Relaxed structures: Fd-3m C(110) on P3221 SiO2(10-11)

4 cells of C(110) on 1 of SiO2(10-11), with [1-10] along [1-210]; the film is strained by −3.2% and −3.9% in the plane and +0.6% along its normal. The learned potential PET-MAD placed the film on the substrate, for up to three pairs of terminations. DFT then relaxed up to 6 Å on each side of the interface, with the rest of the substrate held and the rest of the film rigid, and the same atoms of each slab alone.

The interface (C88H8O36Si18), relaxed in r2SCAN+rVV10:
150
Lattice="4.874 0 0 -2.437 6.8404 0 0 0 48" pbc="T T F"
O 3.217 0.142 7.147
O -1.694 5.485 7.294
Si 2.142 6.693 7.758
O 1.702 3.316 7.879
Si 2.88 4.304 8.337
O 0.51 1.047 8.492
Si 0.67 2.579 8.885
O -0.741 3.442 8.902
O 1.983 5.482 9.336
O 1.455 2.608 10.334
O 3.413 0.697 10.705
Si 1.172 5.924 10.726
O -0.284 5.261 10.927
Si 2.519 1.904 11.344
O 3.544 3.045 11.923
O 2.13 5.372 11.902
Si -1.305 4.657 12.05
O 1.675 1.264 12.56
O -0.762 5.041 13.518
Si 1.132 1.648 14.028
O -0.345 1.033 14.223
O 1.107 3.26 14.155
Si 0.173 4.455 14.7
O 2.092 1.036 15.176
O 1.107 5.65 15.245
Si 3.569 0.421 15.371
O -0.762 3.869 15.881
O 4.112 0.805 16.84
Si -1.305 4.253 17.35
O 2.092 3.638 17.545
O -1.33 5.864 17.476
Si 0.173 0.219 18.021
O -0.345 3.641 18.498
O 1.107 1.414 18.566
Si 1.132 3.026 18.693
O 1.675 6.474 19.203
O 1.675 3.41 20.161
Si 3.601 0.068 20.674
O 3.631 1.683 20.767
O -0.343 6.407 20.925
Si 2.699 2.889 21.296
O -1.211 4.094 21.74
O 2.095 6.252 21.819
Si -1.283 5.681 22.02
O 1.843 2.404 22.579
O -0.851 5.925 23.544
Si 1.652 2.825 24.124
O 1.121 4.336 24.247
O 0.615 1.78 24.746
Si 0.224 5.593 24.7
O 3.57 0.069 24.822
O 3.069 2.696 24.911
Si 4.052 1.497 25.388
O -0.695 5.347 26.049
C -0.679 4.512 27.139
C 4.171 1.128 27.251
C 1.741 4.552 27.251
C 1.74 1.11 27.351
C 0.55 3.811 27.41
C 2.945 3.853 27.437
C 0.537 0.402 27.456
C 2.939 0.407 27.493
C 1.739 2.062 28.543
C -0.699 2.035 28.562
C 0.516 2.89 28.561
C 2.965 2.897 28.564
C -0.707 5.429 28.589
C 1.737 5.44 28.557
C -1.926 6.274 28.554
C 0.519 6.263 28.561
C 1.734 1.174 29.839
C 4.171 1.165 29.83
C -0.698 4.583 29.843
C 1.74 4.582 29.841
C 0.518 0.306 29.852
C 2.949 0.305 29.858
C 0.52 3.727 29.859
C 2.96 3.727 29.865
C -0.702 2.015 31.114
C 1.735 2.015 31.114
C 0.516 2.875 31.115
C 2.953 2.875 31.115
C -0.702 5.436 31.114
C 1.735 5.436 31.114
C -1.921 6.295 31.115
C 0.516 6.295 31.115
C 0.516 0.305 32.38
C 2.953 0.305 32.38
C 1.735 1.165 32.38
C 4.172 1.165 32.38
C 0.516 3.726 32.38
C 2.953 3.726 32.38
C -0.702 4.585 32.38
C 1.735 4.585 32.38
C -0.702 2.015 33.645
C 1.735 2.015 33.645
C 0.516 2.875 33.645
C 2.953 2.875 33.645
C -0.702 5.436 33.645
C 1.735 5.436 33.645
C -1.921 6.295 33.645
C 0.516 6.295 33.645
C 0.516 0.305 34.91
C 2.953 0.305 34.91
C 1.735 1.165 34.91
C 4.172 1.165 34.91
C 0.516 3.726 34.91
C 2.953 3.726 34.91
C -0.702 4.585 34.91
C 1.735 4.585 34.91
C -0.702 2.015 36.175
C 1.735 2.015 36.175
C 0.516 2.875 36.175
C 2.953 2.875 36.175
C -0.702 5.436 36.175
C 1.735 5.436 36.175
C -1.921 6.295 36.175
C 0.516 6.295 36.175
C 0.517 0.305 37.437
C 2.954 0.305 37.437
C 1.735 1.165 37.437
C 4.172 1.165 37.437
C 0.517 3.725 37.437
C 2.954 3.725 37.437
C -0.702 4.585 37.437
C 1.735 4.585 37.437
C -0.702 2.016 38.7
C 1.735 2.016 38.7
C 0.517 2.874 38.699
C 2.954 2.874 38.699
C -0.702 5.436 38.7
C 1.735 5.436 38.7
C -1.92 6.294 38.699
C 0.517 6.294 38.699
C 0.517 0.315 39.947
C 2.954 0.315 39.947
C 1.735 1.156 39.946
C 4.172 1.156 39.946
C 0.517 3.735 39.947
C 2.954 3.735 39.947
C -0.702 4.576 39.946
C 1.735 4.576 39.946
H 1.738 1.767 40.845
H 4.175 1.767 40.845
H 0.518 3.124 40.846
H 2.955 3.124 40.846
H -0.699 5.187 40.845
H 1.738 5.187 40.845
H -1.919 6.545 40.846
H 0.518 6.545 40.846

The strained slab of Fd-3m C(110) alone (C88H8), relaxed in r2SCAN+rVV10:
96
Lattice="4.874 0 0 -2.437 6.8404 0 0 0 26.88" pbc="T T F"
C 0.515 0.405 6.743
C 2.953 0.411 6.744
C 1.731 1.103 6.742
C 4.172 1.104 6.742
C 0.52 3.829 6.743
C 2.956 3.832 6.743
C -0.699 4.525 6.741
C 1.736 4.526 6.74
C -0.703 2.063 7.856
C 1.737 2.065 7.854
C 0.517 2.866 7.853
C 2.954 2.87 7.856
C -0.701 5.484 7.855
C 1.734 5.487 7.853
C -1.919 6.286 7.856
C 0.515 6.291 7.856
C 0.521 0.328 9.146
C 2.958 0.331 9.147
C 1.738 1.186 9.146
C 4.178 1.185 9.148
C 0.519 3.746 9.144
C 2.954 3.753 9.147
C -0.697 4.605 9.147
C 1.734 4.608 9.144
C -0.699 2.039 10.41
C 1.738 2.039 10.41
C 0.519 2.898 10.41
C 2.957 2.898 10.41
C -0.699 5.459 10.41
C 1.738 5.459 10.41
C -1.917 6.318 10.41
C 0.52 6.318 10.41
C 0.52 0.329 11.675
C 2.957 0.329 11.675
C 1.738 1.188 11.675
C 4.175 1.188 11.675
C 0.52 3.749 11.675
C 2.957 3.749 11.675
C -0.699 4.608 11.675
C 1.738 4.608 11.675
C -0.699 2.039 12.94
C 1.738 2.039 12.94
C 0.519 2.898 12.94
C 2.957 2.898 12.94
C -0.699 5.459 12.94
C 1.738 5.459 12.94
C -1.917 6.318 12.94
C 0.52 6.318 12.94
C 0.52 0.329 14.205
C 2.957 0.329 14.205
C 1.738 1.188 14.206
C 4.175 1.188 14.206
C 0.52 3.749 14.205
C 2.957 3.749 14.205
C -0.699 4.608 14.206
C 1.738 4.608 14.206
C -0.699 2.039 15.471
C 1.738 2.039 15.471
C 0.519 2.898 15.471
C 2.957 2.898 15.471
C -0.699 5.459 15.471
C 1.738 5.459 15.471
C -1.917 6.318 15.471
C 0.52 6.318 15.471
C 0.52 0.328 16.732
C 2.957 0.328 16.732
C 1.738 1.188 16.732
C 4.175 1.188 16.732
C 0.52 3.749 16.732
C 2.957 3.749 16.732
C -0.699 4.608 16.732
C 1.738 4.608 16.732
C -0.698 2.039 17.995
C 1.739 2.039 17.995
C 0.52 2.897 17.995
C 2.957 2.897 17.995
C -0.698 5.46 17.995
C 1.739 5.46 17.995
C -1.917 6.318 17.995
C 0.52 6.318 17.995
C 0.52 0.338 19.242
C 2.957 0.338 19.242
C 1.739 1.179 19.242
C 4.176 1.179 19.242
C 0.52 3.758 19.242
C 2.957 3.758 19.242
C -0.698 4.6 19.242
C 1.739 4.6 19.242
H 1.741 1.79 20.141
H 4.178 1.79 20.141
H 0.522 3.148 20.142
H 2.959 3.148 20.142
H -0.696 5.21 20.141
H 1.741 5.21 20.141
H -1.915 6.568 20.142
H 0.522 6.568 20.142

The interface (C88H8O36Si18), relaxed in r2SCAN+rVV10:
150
Lattice="4.874 0 0 -2.437 6.8404 0 0 0 48" pbc="T T F"
O -0.618 2.595 6.661
Si 3.633 3.105 7.954
O -1.223 4.836 8.153
O 2.072 2.795 8.342
Si -1.845 5.871 9.116
O 1.151 0.482 9.212
O -0.416 2.668 9.35
Si 1.095 2.146 9.403
O 1.733 5.514 9.959
O 1.631 2.411 10.911
Si 1.123 5.906 11.433
O 3.544 0.659 11.536
O -0.387 5.304 11.528
Si 2.595 1.862 12.062
O 2.075 5.252 12.548
O 3.544 3.045 12.607
Si -1.305 4.657 12.734
O 1.675 1.264 13.244
O -0.762 5.041 14.202
Si 1.132 1.648 14.712
O 1.107 3.26 14.839
O -0.345 1.033 14.907
Si 0.173 4.455 15.384
O 2.092 1.036 15.86
O 1.107 5.65 15.929
Si 3.569 0.421 16.055
O -0.762 3.869 16.565
O 4.112 0.805 17.524
Si -1.305 4.253 18.034
O 2.092 3.638 18.229
O -1.33 5.864 18.16
Si 0.173 0.219 18.705
O -0.345 3.641 19.182
O 1.107 1.414 19.25
Si 1.132 3.026 19.377
O 1.675 6.474 19.887
O 1.675 3.41 20.845
Si 3.717 0.009 21.432
O 3.622 1.625 21.398
Si 2.697 2.822 21.948
O -0.104 6.226 21.955
O -1.225 3.98 22.513
O 2.32 6.292 22.519
Si -1.2 5.539 22.927
O 1.687 2.278 23.052
O -0.426 1.678 24.282
Si 1.008 2.408 24.482
O -1.049 5.594 24.559
O 0.812 3.901 25.029
Si 3.565 1.14 25.516
O 2.062 1.685 25.464
O 1.132 6.38 25.599
Si 0.064 5.164 25.706
O -0.429 1.819 26.734
C -0.27 4.465 27.624
C 2.154 4.482 27.825
C -0.319 1.045 27.899
C 0.917 0.253 27.966
C 2.123 0.964 27.979
C 0.941 3.78 27.985
C 3.375 3.795 27.963
C 3.327 0.28 28.061
C -0.293 1.955 29.139
C 2.145 1.991 29.071
C 0.918 2.815 29.107
C 3.375 2.825 29.102
C -0.301 5.348 29.128
C 2.141 5.35 29.132
C -1.527 6.186 29.118
C 0.925 6.169 29.138
C 0.926 0.223 30.408
C 3.355 0.222 30.419
C -0.296 1.087 30.398
C 2.142 1.092 30.394
C 0.924 3.643 30.414
C 3.357 3.643 30.414
C -0.298 4.494 30.39
C 2.142 4.498 30.403
C -0.298 1.933 31.671
C 2.139 1.933 31.671
C 0.921 2.792 31.672
C 3.358 2.792 31.672
C -0.298 5.353 31.671
C 2.139 5.353 31.671
C -1.516 6.212 31.672
C 0.921 6.212 31.672
C 0.921 0.222 32.937
C 3.358 0.222 32.937
C -0.298 1.082 32.937
C 2.139 1.082 32.937
C 0.921 3.643 32.937
C 3.358 3.643 32.937
C -0.298 4.502 32.937
C 2.139 4.502 32.937
C -0.298 1.933 34.202
C 2.139 1.933 34.202
C 0.921 2.792 34.202
C 3.358 2.792 34.202
C -0.298 5.353 34.202
C 2.139 5.353 34.202
C -1.516 6.212 34.202
C 0.921 6.212 34.202
C 0.921 0.222 35.467
C 3.358 0.222 35.467
C -0.298 1.082 35.467
C 2.139 1.082 35.467
C 0.921 3.643 35.467
C 3.358 3.643 35.467
C -0.298 4.502 35.467
C 2.139 4.502 35.467
C -0.298 1.933 36.732
C 2.139 1.933 36.732
C 0.921 2.792 36.733
C 3.358 2.792 36.733
C -0.298 5.353 36.732
C 2.139 5.353 36.732
C -1.516 6.212 36.733
C 0.921 6.212 36.733
C 0.921 0.222 37.994
C 3.358 0.222 37.994
C -0.298 1.082 37.994
C 2.139 1.082 37.994
C 0.921 3.642 37.994
C 3.358 3.642 37.994
C -0.298 4.502 37.994
C 2.139 4.502 37.994
C -0.297 1.933 39.257
C 2.14 1.933 39.257
C 0.921 2.791 39.256
C 3.358 2.791 39.256
C -0.297 5.353 39.257
C 2.14 5.353 39.257
C -1.516 6.211 39.256
C 0.921 6.211 39.256
C 0.922 0.232 40.504
C 3.359 0.232 40.504
C -0.297 1.073 40.504
C 2.14 1.073 40.504
C 0.922 3.652 40.504
C 3.359 3.652 40.504
C -0.297 4.493 40.504
C 2.14 4.493 40.504
H -0.295 1.684 41.403
H 2.142 1.684 41.403
H 0.923 3.041 41.403
H 3.36 3.041 41.403
H -0.295 5.104 41.403
H 2.142 5.104 41.403
H -1.514 6.462 41.403
H 0.923 6.462 41.403
